Relaxed structures from a DFT study of Br on C's site in SiC (P63mc); 4H polytype, hexagonal (h) C site

They can include metastable forms, forms that only their symmetry keeps from distorting, and reference structures, such as a clean host or a free molecule. Many lattices were held, and may come from another functional.

A supercell with the defect (1 Br, 35 C and 36 Si atoms, charge +3), relaxed in r2SCAN:
72
Lattice="9.228 0 0 4.614 7.9917 0 0 0 10.0714" pbc="T T T"
Si 4.615 2.657 0.005
Si 6.159 5.33 0.005
Si 12.3 5.33 0.006
C 1.562 2.676 1.839
C 7.669 2.676 1.84
C 4.615 7.964 1.84
C 3.077 -0.001 1.893
C 6.154 -0.001 1.893
C 4.615 2.666 1.888
C 3.08 5.325 1.888
C 6.151 5.326 1.888
C 9.229 5.327 1.893
Si 9.229 1.775 2.051
Si 3.088 1.771 2.492
Si 6.143 1.771 2.492
Si 4.615 4.439 2.508
Si 7.689 4.45 2.492
Si 10.769 4.45 2.492
Si 6.162 7.096 2.492
Si 9.229 7.103 2.516
Si 12.297 7.096 2.492
C 3.097 1.769 4.402
C 6.134 1.769 4.402
Br 9.229 1.775 4.386
C 4.615 4.439 4.41
C 7.687 4.459 4.402
C 10.772 4.459 4.402
C 6.168 7.089 4.402
C 9.229 7.103 4.409
C 12.29 7.089 4.402
Si 4.615 2.666 5.041
Si 3.08 5.325 5.041
Si 6.15 5.325 5.041
Si 9.229 5.344 5.055
Si 7.706 7.982 5.055
Si 10.752 7.982 5.055
Si 1.874 2.856 5.185
Si 7.357 2.856 5.185
Si 4.615 7.605 5.185
C 4.615 2.662 6.924
C 3.076 5.327 6.924
C 6.154 5.328 6.924
C 9.229 5.333 6.923
C 7.696 7.988 6.923
C 10.762 7.988 6.923
C 1.554 2.671 6.959
C 7.677 2.671 6.959
C 4.615 7.974 6.959
Si 1.564 0.873 7.56
Si 4.615 0.884 7.567
Si 7.666 0.873 7.56
Si 3.109 3.569 7.593
Si 6.121 3.569 7.593
Si 9.229 3.58 7.56
Si 4.615 6.178 7.593
Si 7.694 6.216 7.567
Si 10.765 6.216 7.567
C 1.542 0.885 9.436
C 7.688 0.885 9.436
C 9.229 3.554 9.436
C 4.615 0.888 9.452
C 3.095 3.561 9.453
C 6.135 3.561 9.453
C 4.615 6.194 9.453
C 7.69 6.214 9.452
C 10.768 6.214 9.452
Si 1.562 2.676 10.007
Si 7.668 2.676 10.007
Si 4.615 7.964 10.007
Si 9.229 5.333 10.069
Si 7.696 7.988 10.069
Si 10.762 7.988 10.069

A supercell with the defect (1 Br, 127 C and 128 Si atoms, charge +3), relaxed in r2SCAN:
256
Lattice="12.304 0 0 6.152 10.6556 0 0 0 20.1428" pbc="T T T"
C 1.561 2.678 1.836
C 10.742 2.679 1.836
C 6.153 10.627 1.836
C 3.076 0 1.89
C 6.153 0 1.884
C 9.23 0.001 1.891
C 4.616 2.668 1.878
C 7.688 2.668 1.878
C 3.08 5.327 1.878
C 6.152 5.328 1.88
C 9.224 5.328 1.878
C 12.304 5.328 1.89
C 4.617 7.988 1.878
C 7.688 7.988 1.878
C 10.766 7.992 1.884
C 13.842 7.992 1.884
Si 12.304 1.776 2.04
Si 3.094 1.775 2.49
Si 6.153 1.774 2.501
Si 9.211 1.776 2.49
Si 4.619 4.443 2.506
Si 7.686 4.443 2.505
Si 10.759 4.458 2.489
Si 13.85 4.457 2.49
Si 6.153 7.099 2.505
Si 9.231 7.106 2.5
Si 12.305 7.112 2.511
Si 15.379 7.106 2.501
Si 7.702 9.753 2.489
Si 10.773 9.765 2.511
Si 13.838 9.766 2.512
Si 16.91 9.753 2.49
C 3.113 1.777 4.406
C 6.154 1.768 4.402
C 9.194 1.779 4.406
Br 12.302 1.774 4.392
C 4.62 4.444 4.409
C 7.688 4.444 4.409
C 10.751 4.475 4.405
C 13.861 4.473 4.406
C 6.154 7.1 4.409
C 9.239 7.111 4.401
C 12.307 7.107 4.409
C 15.374 7.11 4.402
C 7.713 9.737 4.405
C 16.903 9.737 4.406
C 10.769 9.77 4.409
C 13.846 9.77 4.409
Si 4.665 2.673 5.044
Si 7.64 2.674 5.044
Si 6.152 5.328 5.045
Si 3.11 5.368 5.044
Si 9.195 5.369 5.045
Si 4.597 7.943 5.044
Si 7.709 7.942 5.045
Si 10.773 7.997 5.042
Si 13.839 7.997 5.042
Si 12.306 10.651 5.042
Si 12.305 5.352 5.056
Si 9.249 10.646 5.056
Si 15.365 10.647 5.056
Si 1.893 2.87 5.19
Si 10.412 2.874 5.189
Si 6.156 10.243 5.189
C 6.153 0 6.923
C 4.618 2.665 6.928
C 7.686 2.666 6.928
C 3.079 5.331 6.928
C 6.152 5.328 6.928
C 9.224 5.331 6.928
C 12.304 5.333 6.926
C 4.613 7.987 6.928
C 7.691 7.986 6.928
C 10.767 7.992 6.923
C 13.842 7.992 6.923
C 9.233 10.653 6.926
C 15.377 10.654 6.926
C 1.555 2.674 6.963
C 10.749 2.675 6.963
C 6.153 10.634 6.963
Si 1.562 0.873 7.581
Si 4.622 0.886 7.571
Si 7.681 0.886 7.571
Si 10.742 0.874 7.58
Si 3.113 3.573 7.613
Si 6.151 3.556 7.576
Si 9.188 3.573 7.613
Si 12.303 3.58 7.581
Si 4.617 6.212 7.576
Si 7.684 6.212 7.576
Si 10.762 6.224 7.571
Si 13.844 6.224 7.571
Si 6.151 8.834 7.613
Si 9.233 8.872 7.571
Si 12.304 8.879 7.566
Si 15.374 8.873 7.571
C 12.302 8.878 9.449
C 1.536 0.886 9.452
C 4.612 0.887 9.452
C 7.688 0.887 9.452
C 10.765 0.887 9.451
C 3.08 3.553 9.473
C 6.15 3.55 9.456
C 9.22 3.554 9.473
C 12.302 3.55 9.452
C 4.612 6.214 9.456
C 7.687 6.214 9.456
C 10.763 6.214 9.452
C 13.841 6.214 9.452
C 6.15 8.871 9.473
C 9.225 8.877 9.452
C 15.379 8.877 9.452
Si 1.538 2.663 10.089
Si 4.619 2.66 10.093
Si 7.683 2.66 10.093
Si 10.765 2.663 10.089
Si 6.151 5.327 10.089
Si 9.227 5.334 10.093
Si 12.303 5.332 10.085
Si 15.379 5.334 10.093
Si 7.695 7.987 10.093
Si 10.767 7.992 10.083
Si 13.839 7.992 10.083
Si 16.911 7.987 10.093
Si 6.151 10.654 10.089
Si 9.231 10.652 10.085
Si 12.303 10.653 10.083
Si 15.375 10.652 10.085
C 0 0 11.962
C 3.076 0 11.961
C 6.152 0 11.961
C 9.228 0 11.961
C 1.538 2.664 11.962
C 4.615 2.663 11.966
C 7.689 2.663 11.966
C 10.766 2.664 11.962
C 3.076 5.329 11.966
C 6.152 5.328 11.965
C 9.228 5.329 11.966
C 12.304 5.328 11.961
C 4.613 7.991 11.966
C 7.691 7.991 11.966
C 10.766 7.992 11.961
C 13.842 7.992 11.961
Si 3.078 1.776 12.594
Si 6.153 1.774 12.597
Si 9.228 1.776 12.594
Si 12.305 1.777 12.594
Si 4.615 4.441 12.597
Si 7.69 4.441 12.597
Si 10.767 4.442 12.594
Si 13.842 4.442 12.594
Si 6.153 7.104 12.597
Si 9.231 7.106 12.597
Si 12.305 7.106 12.593
Si 15.379 7.106 12.597
Si 7.692 9.768 12.594
Si 10.768 9.768 12.593
Si 13.842 9.768 12.593
Si 16.918 9.768 12.594
C 3.079 1.777 14.482
C 6.154 1.776 14.483
C 9.23 1.777 14.482
C 12.306 1.778 14.482
C 4.616 4.442 14.484
C 7.692 4.442 14.484
C 10.769 4.442 14.482
C 13.844 4.442 14.482
C 6.154 7.106 14.484
C 9.232 7.107 14.483
C 12.306 7.107 14.483
C 15.381 7.107 14.483
C 7.693 9.769 14.482
C 10.769 9.769 14.482
C 13.843 9.769 14.482
C 16.92 9.769 14.482
Si 0.001 0 15.097
Si 3.079 0 15.1
Si 6.153 0 15.104
Si 9.227 0 15.1
Si 1.54 2.665 15.097
Si 4.617 2.664 15.1
Si 7.69 2.664 15.1
Si 10.766 2.666 15.097
Si 3.077 5.331 15.1
Si 6.153 5.329 15.103
Si 9.229 5.331 15.1
Si 12.305 5.331 15.1
Si 4.614 7.992 15.1
Si 7.693 7.992 15.1
Si 10.768 7.993 15.104
Si 13.843 7.993 15.104
C 6.153 0 16.993
C 1.541 2.665 16.987
C 4.617 2.662 16.988
C 7.688 2.663 16.988
C 10.764 2.666 16.987
C 6.152 5.328 16.991
C 9.229 5.331 16.988
C 12.304 5.332 16.989
C 15.38 5.331 16.988
C 7.693 7.991 16.988
C 10.767 7.993 16.993
C 13.842 7.993 16.993
C 16.916 7.991 16.988
C 6.153 10.653 16.987
C 9.231 10.654 16.989
C 15.378 10.654 16.989
Si 1.542 0.885 17.596
Si 4.615 0.887 17.613
Si 7.688 0.887 17.613
Si 10.762 0.885 17.596
Si 3.083 3.556 17.597
Si 6.152 3.552 17.611
Si 9.22 3.556 17.597
Si 12.304 3.556 17.596
Si 4.614 6.215 17.611
Si 7.689 6.215 17.611
Si 10.765 6.217 17.613
Si 13.842 6.217 17.613
Si 6.152 8.87 17.597
Si 9.229 8.878 17.613
Si 12.304 8.879 17.617
Si 15.379 8.879 17.613
C 1.539 0.885 19.5
C 4.613 0.887 19.516
C 7.688 0.887 19.516
C 10.762 0.885 19.499
C 3.091 3.56 19.495
C 6.15 3.551 19.511
C 9.21 3.56 19.495
C 12.302 3.554 19.5
C 4.613 6.213 19.511
C 7.687 6.213 19.511
C 10.764 6.215 19.515
C 13.841 6.215 19.515
C 6.151 8.858 19.495
C 9.226 8.878 19.515
C 12.303 8.878 19.516
C 15.379 8.878 19.516
Si 1.563 2.678 20.056
Si 4.62 2.663 20.122
Si 7.682 2.664 20.121
Si 10.739 2.679 20.056
Si 3.079 5.333 20.121
Si 6.151 5.327 20.126
Si 9.223 5.333 20.121
Si 12.303 5.333 20.123
Si 4.61 7.985 20.121
Si 7.693 7.985 20.121
Si 10.767 7.992 20.129
Si 13.84 7.992 20.13
Si 6.151 10.624 20.056
Si 9.233 10.652 20.123
Si 12.304 10.653 20.13
Si 15.375 10.652 20.123

A supercell with the defect (1 Br, 35 C and 36 Si atoms, charge +3), relaxed in HSE06 with r2SCAN's correction to the forces for the k-mesh:
72
Lattice="9.2062 0 0 4.6031 7.9728 0 0 0 10.0483" pbc="T T T"
Si 4.601 2.65 0.002
Si 6.14 5.317 0.002
Si 12.267 5.317 0.002
C 1.559 2.671 1.832
C 7.649 2.671 1.832
C 4.604 7.945 1.832
C 3.069 0 1.885
C 6.138 0 1.885
C 4.604 2.66 1.881
C 3.072 5.314 1.881
C 6.136 5.314 1.881
C 9.207 5.315 1.885
Si 9.21 1.774 2.04
Si 3.083 1.77 2.483
Si 6.13 1.77 2.483
Si 4.606 4.432 2.499
Si 7.673 4.442 2.483
Si 10.746 4.443 2.483
Si 6.149 7.082 2.483
Si 9.209 7.089 2.506
Si 12.27 7.082 2.483
C 3.095 1.771 4.387
C 6.126 1.771 4.388
Br 9.214 1.778 4.373
C 4.61 4.436 4.396
C 7.675 4.455 4.388
C 10.751 4.456 4.388
C 6.16 7.081 4.388
C 9.213 7.093 4.395
C 12.266 7.081 4.388
Si 4.607 2.664 5.024
Si 3.075 5.318 5.024
Si 6.139 5.318 5.024
Si 9.21 5.336 5.04
Si 7.69 7.968 5.04
Si 10.729 7.968 5.04
Si 1.872 2.854 5.17
Si 7.342 2.854 5.17
Si 4.607 7.591 5.17
C 1.55 2.666 6.942
C 4.605 2.657 6.902
C 7.659 2.666 6.942
C 3.069 5.316 6.902
C 6.14 5.316 6.902
C 9.208 5.321 6.904
C 4.604 7.957 6.942
C 7.678 7.97 6.904
C 10.737 7.97 6.904
Si 1.558 0.87 7.54
Si 4.602 0.881 7.546
Si 7.646 0.87 7.54
Si 9.205 3.57 7.54
Si 7.673 6.201 7.546
Si 10.737 6.201 7.546
Si 3.1 3.56 7.573
Si 6.104 3.56 7.572
Si 4.602 6.162 7.573
C 1.532 0.88 9.412
C 4.598 0.882 9.427
C 7.663 0.88 9.412
C 3.082 3.549 9.428
C 6.113 3.55 9.428
C 9.201 3.542 9.412
C 4.598 6.175 9.428
C 7.665 6.196 9.427
C 10.736 6.196 9.427
Si 1.555 2.669 9.98
Si 7.646 2.669 9.98
Si 9.204 5.319 10.042
Si 4.601 7.944 9.98
Si 7.674 7.968 10.042
Si 10.733 7.968 10.042

A supercell with the defect (1 Br, 35 C and 36 Si atoms, charge +3), relaxed in PBEsol with r2SCAN's correction to the forces for the k-mesh:
72
Lattice="9.2371 0 0 4.6185 7.9995 0 0 0 10.0796" pbc="T T T"
Si 4.616 2.658 0.003
Si 6.161 5.335 0.003
Si 12.308 5.334 0.003
C 1.567 2.681 1.838
C 7.672 2.682 1.838
C 4.619 7.969 1.838
C 3.08 0 1.891
C 6.159 0 1.891
C 4.619 2.669 1.887
C 3.082 5.331 1.887
C 6.156 5.331 1.887
C 9.238 5.333 1.891
Si 9.24 1.78 2.039
Si 3.093 1.776 2.49
Si 6.151 1.776 2.491
Si 4.622 4.446 2.506
Si 7.699 4.457 2.49
Si 10.782 4.457 2.491
Si 6.17 7.106 2.491
Si 9.241 7.113 2.514
Si 12.311 7.106 2.49
C 3.106 1.775 4.399
C 6.146 1.775 4.4
Br 9.244 1.785 4.383
C 4.626 4.451 4.409
C 7.703 4.473 4.399
C 10.786 4.473 4.399
C 6.183 7.105 4.399
C 9.244 7.118 4.408
C 12.306 7.105 4.399
Si 4.623 2.674 5.04
Si 3.086 5.336 5.04
Si 6.159 5.336 5.039
Si 9.241 5.355 5.055
Si 7.717 7.995 5.055
Si 10.766 7.995 5.055
Si 1.883 2.866 5.189
Si 7.363 2.866 5.189
Si 4.623 7.613 5.189
C 4.62 2.664 6.924
C 6.161 5.334 6.924
C 9.239 5.339 6.926
C 12.316 5.334 6.924
C 7.704 7.996 6.926
C 10.773 7.997 6.926
C 1.554 2.674 6.967
C 7.686 2.674 6.967
C 4.62 7.984 6.967
Si 1.563 0.872 7.564
Si 4.617 0.883 7.569
Si 7.671 0.872 7.564
Si 3.11 3.572 7.595
Si 6.124 3.572 7.595
Si 9.236 3.582 7.564
Si 4.617 6.182 7.595
Si 7.699 6.221 7.569
Si 10.773 6.221 7.569
C 1.537 0.882 9.443
C 7.689 0.882 9.443
C 9.231 3.554 9.443
C 4.613 0.885 9.457
C 3.092 3.561 9.458
C 6.133 3.562 9.458
C 4.613 6.194 9.458
C 7.691 6.216 9.457
C 10.772 6.216 9.457
Si 1.56 2.678 10.012
Si 7.671 2.678 10.011
Si 4.616 7.971 10.012
Si 9.234 5.337 10.074
Si 7.7 7.995 10.074
Si 10.769 7.995 10.074
